Relaxed structures: Pnma Sb2S3(100) on F-43m GaAs(100)

3 cells of Sb2S3(100) on 8 of GaAs(100), with [010] along [001]; the film is strained by +0.7% and −1.9% in the plane and +0.8% along its normal. The learned potential PET-MAD placed the film on the substrate, for up to three pairs of terminations. DFT then relaxed up to 6 Å on each side of the interface, with the rest of the substrate held and the rest of the film rigid, and the same atoms of each slab alone.

The interface (64 As, 64 Ga, 72 S and 48 Sb atoms), relaxed in r2SCAN+rVV10:
248
Lattice="7.9899 7.9899 0 -7.9899 7.9899 0 0 0 60.48" pbc="T T F"
Ga 0.001 -0.001 7.852
As -0.006 2.286 7.947
Ga -3.994 3.994 7.852
Ga 3.996 3.994 7.852
As -0.003 5.703 7.947
As -4.001 6.281 7.947
As 3.989 6.281 7.947
Ga 0.001 7.989 7.852
As -3.998 9.698 7.947
As 3.992 9.698 7.947
As -0.006 10.276 7.947
As -0.003 13.692 7.947
Ga 1.994 1.995 9.455
Ga -2.001 5.99 9.455
Ga 1.993 5.991 9.454
Ga 5.989 5.99 9.455
Ga -2.002 9.986 9.454
Ga 1.994 9.985 9.455
Ga 5.987 9.986 9.454
Ga 1.993 13.981 9.454
As -2 3.992 10.902
As 1.999 3.991 10.901
As -5.995 7.987 10.902
As -1.996 7.986 10.901
As 1.995 7.987 10.902
As 5.994 7.986 10.901
As -2 11.982 10.902
As 1.999 11.981 10.901
Ga 0 0 12.31
Ga -3.995 3.995 12.31
Ga 0 3.995 12.31
Ga 3.995 3.995 12.31
Ga -3.995 7.99 12.31
Ga 0 7.99 12.31
Ga 3.995 7.99 12.31
Ga 0 11.985 12.31
As 0 1.998 13.722
As -3.995 5.992 13.722
As 0 5.992 13.722
As 3.995 5.992 13.722
As -3.995 9.987 13.722
As 0 9.987 13.722
As 3.995 9.987 13.722
As 0 13.982 13.722
Ga -1.998 1.998 15.135
Ga 1.997 1.997 15.135
Ga -5.992 5.992 15.135
Ga -1.998 5.992 15.135
Ga 1.998 5.992 15.135
Ga 5.992 5.992 15.135
Ga -1.997 9.987 15.135
Ga 1.998 9.987 15.135
As -1.998 3.995 16.547
As 1.998 3.995 16.547
As -5.992 7.99 16.547
As -1.998 7.99 16.547
As 1.997 7.99 16.547
As 5.992 7.99 16.547
As -1.998 11.985 16.547
As 1.997 11.985 16.547
Ga 0 0 17.959
Ga -3.995 3.995 17.959
Ga 0 3.995 17.959
Ga 3.995 3.995 17.959
Ga -3.995 7.99 17.959
Ga 0 7.99 17.959
Ga 3.995 7.99 17.959
Ga 0 11.985 17.959
As 0 1.998 19.372
As -3.995 5.992 19.372
As 0 5.992 19.372
As 3.995 5.992 19.372
As -3.995 9.987 19.372
As 0 9.987 19.372
As 3.995 9.987 19.372
As 0 13.982 19.372
Ga -1.998 1.998 20.784
Ga 1.997 1.997 20.784
Ga -5.992 5.992 20.784
Ga -1.998 5.992 20.784
Ga 1.998 5.992 20.784
Ga 5.992 5.992 20.784
Ga -1.997 9.987 20.784
Ga 1.998 9.987 20.784
As -1.998 3.995 22.197
As 1.998 3.995 22.197
As -5.992 7.99 22.197
As -1.998 7.99 22.197
As 1.997 7.99 22.197
As 5.992 7.99 22.197
As -1.998 11.985 22.197
As 1.997 11.985 22.197
Ga -3.995 3.995 23.623
Ga 0.006 3.988 23.602
Ga 3.996 4.007 23.607
Ga -7.987 7.989 23.618
Ga -4.003 7.974 23.606
Ga 0.004 7.978 23.614
Ga 3.989 8.006 23.607
Ga 0.004 11.989 23.607
As 0.01 2.006 25.03
As -4.021 5.989 25.035
As 0.016 5.966 25.021
As 3.976 6.015 25.015
As -3.993 9.986 24.985
As 0.021 9.987 25
As 3.995 9.983 25.046
As 0.016 13.982 25.025
Ga -2.004 5.991 26.419
Ga -1.988 9.935 26.391
Ga -5.958 10.018 26.437
Ga -1.997 13.98 26.407
Ga -1.982 2.011 26.473
Ga 2.002 6.024 26.487
Ga 1.982 10.02 26.477
Ga 1.984 13.944 26.504
As -2.34 11.974 27.806
As -1.606 7.943 27.856
As -6.141 8.049 27.909
As -2.324 3.998 27.984
As 2.256 4.002 28.017
As 1.744 8.009 28.021
As 6.324 7.961 27.983
As 2.198 11.968 28.005
Ga -0.043 4.005 28.134
Ga 4.034 7.994 28.132
Ga -3.841 8.149 28.427
Ga -0.099 11.873 28.478
S -3.614 9.123 30.649
S -6.161 6.355 30.688
S -0.747 11.696 30.814
Sb -3.464 11.715 31.129
Sb -6.126 8.928 31.158
Sb -0.71 14.321 31.332
S -2.83 5.721 31.372
S -0.132 8.37 31.419
S 2.537 11.003 31.526
S 1.981 3.605 32.33
S -0.751 0.926 32.431
S 4.604 6.291 32.397
Sb -4.97 5.222 32.644
Sb -2.158 7.715 32.699
Sb 0.454 10.414 32.773
Sb -0.957 3.799 33.287
Sb 1.777 6.47 33.259
Sb 4.391 9.183 33.325
S -2.768 11.007 33.429
S -5.457 8.319 33.505
S -0.097 13.649 33.609
S -0.595 6.138 34.315
S -3.196 3.46 34.404
S 2.102 8.747 34.393
Sb 2.762 2.808 34.554
Sb 0.042 0.217 34.678
Sb 5.328 5.521 34.655
S 0.122 2.842 35.295
S 2.716 5.456 35.303
S 5.394 8.119 35.352
S -5.243 5.474 36.346
S -2.579 8.137 36.346
S 0.084 10.801 36.346
Sb -2.658 5.573 37.022
Sb 0.005 8.236 37.022
Sb 2.668 10.899 37.022
S -5.898 8.788 37.271
S -3.235 11.451 37.271
S -0.571 14.114 37.271
S -2.739 2.97 38.149
S -0.076 5.634 38.149
S 2.587 8.297 38.149
Sb -6.319 6.545 38.366
Sb -3.656 9.208 38.366
Sb -0.993 11.871 38.366
Sb 0.226 2.687 39.055
Sb 2.889 5.351 39.055
Sb 5.553 8.014 39.055
S -3.367 6.271 39.281
S -0.704 8.934 39.281
S 1.959 11.598 39.281
S -0.206 0.46 40.169
S 2.457 3.123 40.169
S 5.121 5.786 40.169
Sb -3.447 3.658 40.414
Sb -0.783 6.322 40.414
Sb 1.88 8.985 40.414
S -0.856 3.757 41.079
S 1.808 6.42 41.079
S 4.471 9.084 41.079
S -6.18 6.425 42.118
S -3.517 9.089 42.118
S -0.853 11.752 42.118
Sb -6.106 8.983 42.795
Sb -3.442 11.646 42.795
Sb -0.779 14.31 42.795
S -2.866 5.775 43.04
S -0.203 8.438 43.04
S 2.461 11.101 43.04
S -0.697 0.939 43.926
S 1.966 3.602 43.926
S 4.63 6.265 43.926
Sb -5.106 5.351 44.139
Sb -2.442 8.014 44.139
Sb 0.221 10.678 44.139
Sb -0.994 3.884 44.833
Sb 1.67 6.548 44.833
Sb 4.333 9.211 44.833
S -5.398 8.289 45.056
S -2.734 10.952 45.056
S -0.071 13.616 45.056
S -3.231 3.455 45.936
S -0.567 6.118 45.936
S 2.096 8.782 45.936
Sb 0.001 0.237 46.186
Sb 2.664 2.901 46.186
Sb 5.327 5.564 46.186
S 0.082 2.811 46.856
S 2.745 5.474 46.856
S 5.409 8.137 46.856
S -5.29 5.513 47.837
S -2.626 8.176 47.837
S 0.037 10.839 47.837
Sb -2.688 5.568 48.526
Sb -0.025 8.232 48.526
Sb 2.638 10.895 48.526
S -5.946 8.837 48.862
S -3.283 11.5 48.862
S -0.619 14.164 48.862
S -2.792 3.018 49.64
S -0.129 5.681 49.64
S 2.535 8.344 49.64
Sb -6.296 6.52 49.887
Sb -3.632 9.183 49.887
Sb -0.969 11.847 49.887
Sb 0.34 2.552 50.686
Sb 3.003 5.215 50.686
Sb 5.667 7.879 50.686
S -3.418 6.31 50.758
S -0.755 8.973 50.758
S 1.909 11.637 50.758
S -0.189 0.417 51.882
S 2.474 3.08 51.882
Sb -3.426 3.647 51.912
S 5.138 5.744 51.882
Sb -0.762 6.31 51.912
Sb 1.901 8.973 51.912
S -0.905 3.796 52.606
S 1.758 6.459 52.606
S 4.421 9.123 52.606

The strained slab of Pnma Sb2S3(100) alone (72 S and 48 Sb atoms), relaxed in r2SCAN+rVV10:
120
Lattice="7.9899 7.9899 0 -7.9899 7.9899 0 0 0 35.84" pbc="T T F"
S -6.205 6.438 6.91
S -3.541 9.101 6.909
S -0.879 11.765 6.909
Sb -6.066 8.961 7.614
Sb -3.403 11.625 7.614
Sb -0.74 14.289 7.613
S -2.824 5.723 7.657
S -0.162 8.386 7.657
S 2.501 11.05 7.658
S -0.723 0.957 8.758
S 1.939 3.62 8.758
Sb -4.983 5.219 8.826
S 4.603 6.283 8.758
Sb -2.32 7.882 8.827
Sb 0.342 10.545 8.826
Sb -0.977 3.876 9.638
Sb 1.686 6.537 9.638
Sb 4.35 9.201 9.64
S -5.43 8.327 9.877
S -2.766 10.99 9.877
S -0.103 13.654 9.875
S -3.267 3.502 10.676
S -0.604 6.164 10.678
S 2.059 8.828 10.677
Sb -0.007 0.237 10.998
Sb 2.656 2.9 10.997
Sb 5.32 5.563 10.998
S 0.051 2.847 11.671
S 2.714 5.51 11.672
S 5.378 8.172 11.673
S -5.232 5.472 12.665
S -2.568 8.136 12.665
S 0.095 10.799 12.665
Sb -2.647 5.571 13.341
Sb 0.016 8.234 13.341
Sb 2.679 10.898 13.341
S -5.887 8.786 13.591
S -3.224 11.449 13.591
S -0.56 14.112 13.591
S -2.728 2.969 14.468
S -0.065 5.632 14.468
S 2.599 8.295 14.468
Sb -6.308 6.543 14.686
Sb -3.645 9.206 14.686
Sb -0.982 11.869 14.686
Sb 0.237 2.686 15.374
Sb 2.9 5.349 15.374
Sb 5.564 8.012 15.374
S -3.356 6.269 15.6
S -0.693 8.933 15.6
S 1.971 11.596 15.6
S -0.195 0.458 16.488
S 2.469 3.121 16.488
S 5.132 5.784 16.488
Sb -3.436 3.657 16.733
Sb -0.772 6.32 16.733
Sb 1.891 8.983 16.733
S -0.844 3.755 17.398
S 1.819 6.419 17.398
S 4.482 9.082 17.398
S -6.169 6.423 18.437
S -3.506 9.087 18.437
S -0.842 11.75 18.437
Sb -6.094 8.981 19.114
Sb -3.431 11.645 19.114
Sb -0.768 14.308 19.114
S -2.855 5.773 19.36
S -0.192 8.436 19.36
S 2.472 11.099 19.36
S -0.686 0.937 20.245
S 1.977 3.6 20.245
S 4.641 6.263 20.245
Sb -5.094 5.349 20.458
Sb -2.431 8.013 20.458
Sb 0.232 10.676 20.458
Sb -0.982 3.883 21.152
Sb 1.681 6.546 21.152
Sb 4.344 9.209 21.152
S -5.387 8.287 21.375
S -2.723 10.951 21.375
S -0.06 13.614 21.375
S -3.219 3.453 22.255
S -0.556 6.117 22.255
S 2.107 8.78 22.255
Sb 0.012 0.235 22.505
Sb 2.675 2.899 22.505
Sb 5.338 5.562 22.505
S 0.093 2.809 23.175
S 2.757 5.472 23.175
S 5.42 8.136 23.175
S -5.278 5.511 24.156
S -2.615 8.174 24.156
S 0.048 10.837 24.156
Sb -2.677 5.567 24.846
Sb -0.014 8.23 24.846
Sb 2.65 10.893 24.846
S -5.935 8.835 25.181
S -3.271 11.498 25.181
S -0.608 14.162 25.181
S -2.781 3.016 25.959
S -0.118 5.679 25.959
S 2.546 8.342 25.959
Sb -6.285 6.518 26.206
Sb -3.621 9.182 26.206
Sb -0.958 11.845 26.206
Sb 0.351 2.55 27.005
Sb 3.014 5.214 27.005
Sb 5.678 7.877 27.005
S -3.407 6.308 27.077
S -0.743 8.971 27.077
S 1.92 11.635 27.077
S -0.178 0.415 28.201
S 2.486 3.079 28.201
Sb -3.415 3.645 28.231
S 5.149 5.742 28.201
Sb -0.751 6.308 28.231
Sb 1.912 8.971 28.231
S -0.894 3.794 28.925
S 1.769 6.457 28.925
S 4.433 9.121 28.925

The interface (64 As, 64 Ga, 72 S and 48 Sb atoms), relaxed in r2SCAN+rVV10:
248
Lattice="7.9899 7.9899 0 -7.9899 7.9899 0 0 0 60.48" pbc="T T F"
As 0.002 5.972 7.124
As -3.993 9.967 7.124
As 3.997 9.967 7.124
As 0.002 13.962 7.124
Ga -1.498 5.989 8.909
Ga 1.494 5.989 8.916
Ga -5.493 9.984 8.909
Ga -2.501 9.984 8.916
Ga 2.497 9.984 8.909
Ga 5.489 9.984 8.916
Ga -1.498 13.979 8.909
Ga 1.494 13.979 8.916
As -1.999 3.994 10.235
As 1.998 3.991 10.237
As -5.993 7.989 10.235
As -1.997 7.986 10.237
As 1.996 7.989 10.235
As 5.993 7.986 10.237
As -1.998 11.984 10.235
As 1.998 11.981 10.237
Ga 0 0.022 11.669
Ga -3.995 4.017 11.669
Ga -0.001 3.974 11.668
Ga 3.995 4.017 11.669
Ga -3.996 7.969 11.668
Ga 0 8.012 11.669
Ga 3.994 7.969 11.668
Ga -0.001 11.964 11.668
As 0 1.998 13.083
As -3.995 5.992 13.083
As 0 5.992 13.083
As 3.995 5.992 13.083
As -3.995 9.987 13.083
As 0 9.987 13.083
As 3.995 9.987 13.083
As 0 13.982 13.083
Ga -1.998 1.998 14.496
Ga 1.997 1.997 14.496
Ga -5.992 5.992 14.496
Ga -1.998 5.992 14.496
Ga 1.998 5.992 14.496
Ga 5.992 5.992 14.496
Ga -1.997 9.987 14.496
Ga 1.998 9.987 14.496
As -1.998 3.995 15.908
As 1.998 3.995 15.908
As -5.992 7.99 15.908
As -1.998 7.99 15.908
As 1.997 7.99 15.908
As 5.992 7.99 15.908
As -1.998 11.985 15.908
As 1.997 11.985 15.908
Ga 0 0 17.321
Ga -3.995 3.995 17.321
Ga 0 3.995 17.321
Ga 3.995 3.995 17.321
Ga -3.995 7.99 17.321
Ga 0 7.99 17.321
Ga 3.995 7.99 17.321
Ga 0 11.985 17.321
As 0 1.998 18.733
As -3.995 5.992 18.733
As 0 5.992 18.733
As 3.995 5.992 18.733
As -3.995 9.987 18.733
As 0 9.987 18.733
As 3.995 9.987 18.733
As 0 13.982 18.733
Ga -1.998 1.998 20.146
Ga 1.997 1.997 20.146
Ga -5.992 5.992 20.146
Ga -1.998 5.992 20.146
Ga 1.998 5.992 20.146
Ga 5.992 5.992 20.146
Ga -1.997 9.987 20.146
Ga 1.998 9.987 20.146
As -1.998 3.995 21.558
As 1.998 3.995 21.558
As -5.992 7.99 21.558
As -1.998 7.99 21.558
As 1.997 7.99 21.558
As 5.992 7.99 21.558
As -1.998 11.985 21.558
As 1.997 11.985 21.558
Ga 0 0 22.97
Ga -3.995 3.995 22.97
Ga 0 3.995 22.97
Ga 3.995 3.995 22.97
Ga -3.995 7.99 22.97
Ga 0 7.99 22.97
Ga 3.995 7.99 22.97
Ga 0 11.985 22.97
As -0.045 2.005 24.368
As -3.904 5.988 24.379
As 0.014 5.992 24.414
As 3.895 5.984 24.373
As -4.01 9.989 24.404
As 0.012 9.974 24.36
As 4.032 9.992 24.356
As -0.021 13.982 24.381
Ga -5.928 6.009 25.7
Ga 5.885 5.955 25.727
Ga 2.042 9.996 25.718
Ga 1.921 2.017 25.784
Ga -1.965 9.952 25.79
Ga 5.975 9.963 25.832
Ga -1.928 5.992 25.889
Ga 1.952 5.965 25.917
As -5.99 7.984 27.131
As -2.025 11.972 27.147
As 1.942 11.998 27.103
As 6.04 7.905 27.168
As 2.058 8.077 27.217
As -1.958 3.938 27.326
As -1.965 8.008 27.317
As 1.893 3.922 27.362
Ga -4.075 4.514 28.365
Ga 0.071 8.652 28.545
Ga -3.984 11.254 28.532
Ga -0.013 12.613 28.513
Ga 0.019 15.154 28.503
Ga 4.093 7.903 28.609
Ga -4.046 8.583 28.6
Ga -0.061 3.284 28.836
As 4.022 5.601 29.746
As -4.791 6.337 29.829
As 0.671 1.094 29.865
As -0.482 10.633 29.899
S 4.269 9.776 30.054
S 0.965 7.364 30.35
S -0.849 4.329 30.836
S -2.376 13.434 31.372
Sb 1.371 9.735 31.546
Sb -1.047 6.927 31.711
Sb -3.954 4.798 31.76
S -0.366 0.986 31.894
S 2.466 3.337 31.948
Sb 5.089 8.83 32.248
Sb 3.28 5.657 32.26
Sb 0.141 3.42 32.974
S -0.744 9.333 33.016
S 1.809 12.13 32.983
S -3.674 6.809 33.225
S 0.027 6.08 33.727
S 5.219 10.688 33.823
Sb -3.986 9.801 34.042
Sb -6.613 7.076 34.126
Sb -1.104 12.268 34.124
S 2.476 8.641 34.419
S -6.27 9.449 34.999
S -0.921 14.592 35.039
Sb 2.847 10.957 35.056
S -3.436 11.997 35.086
Sb 0.126 8.55 35.264
Sb -3.179 6.264 35.608
S 0.13 11.095 35.952
S -2.88 8.669 36.063
S -5.601 6.084 36.155
S -0.213 3.269 37.115
S 2.45 5.932 37.115
S 5.113 8.595 37.115
Sb -0.292 0.704 37.791
Sb 2.371 3.367 37.791
Sb 5.034 6.031 37.791
S -3.532 3.919 38.041
S -0.869 6.582 38.041
S 1.795 9.245 38.041
S -5.7 8.755 38.919
S -3.036 11.418 38.919
S -0.373 14.082 38.919
Sb -1.29 4.339 39.136
Sb 1.373 7.002 39.136
Sb 4.037 9.666 39.136
Sb -5.398 5.809 39.825
Sb -2.734 8.472 39.825
Sb -0.071 11.135 39.825
S -1.001 1.402 40.05
S 1.662 4.066 40.05
S 4.325 6.729 40.05
S -3.167 6.244 40.938
S -0.503 8.907 40.938
S 2.16 11.571 40.938
Sb -6.407 9.443 41.183
Sb -3.744 12.106 41.183
Sb -1.081 14.769 41.183
S -6.479 6.878 41.848
S -3.816 9.542 41.848
S -1.153 12.205 41.848
S -1.151 4.22 42.887
S 1.513 6.883 42.887
S 4.176 9.546 42.887
Sb -3.739 4.114 43.565
Sb -1.076 6.778 43.565
Sb 1.587 9.441 43.565
S -0.5 0.906 43.81
S 2.163 3.569 43.81
S 4.827 6.232 43.81
S -3.657 6.723 44.696
S -0.994 9.386 44.696
S 1.669 12.05 44.696
Sb -0.076 3.146 44.908
Sb 2.587 5.809 44.908
Sb 5.25 8.472 44.908
Sb -6.617 7.006 45.603
Sb -3.954 9.669 45.603
Sb -1.291 12.332 45.603
S -3.032 3.42 45.825
S -0.368 6.084 45.825
S 2.295 8.747 45.825
S -6.191 9.24 46.706
S -3.528 11.903 46.706
S -0.864 14.566 46.706
Sb -2.96 6.022 46.956
Sb -0.297 8.685 46.956
Sb 2.367 11.348 46.956
S -5.542 5.932 47.625
S -2.878 8.595 47.625
S -0.215 11.259 47.625
S -0.26 3.307 48.606
S 2.403 5.971 48.606
S 5.066 8.634 48.606
Sb -0.322 0.7 49.296
Sb 2.341 3.363 49.296
Sb 5.005 6.026 49.296
S -3.58 3.968 49.632
S -0.917 6.632 49.632
S 1.747 9.295 49.632
S -5.753 8.802 50.41
S -3.089 11.465 50.41
S -0.426 14.129 50.41
Sb -1.266 4.315 50.656
Sb 1.397 6.978 50.656
Sb 4.06 9.641 50.656
S -1.052 1.441 51.527
S 1.611 4.104 51.527
Sb -5.284 5.673 51.455
S 4.275 6.768 51.527
Sb -2.62 8.337 51.455
Sb 0.043 11 51.455
S -3.15 6.202 52.651
S -0.486 8.865 52.651
Sb -6.386 9.431 52.681
S 2.177 11.528 52.651
Sb -3.723 12.094 52.681
Sb -1.06 14.758 52.681
S -6.529 6.917 53.375
S -3.866 9.58 53.375
S -1.202 12.244 53.375
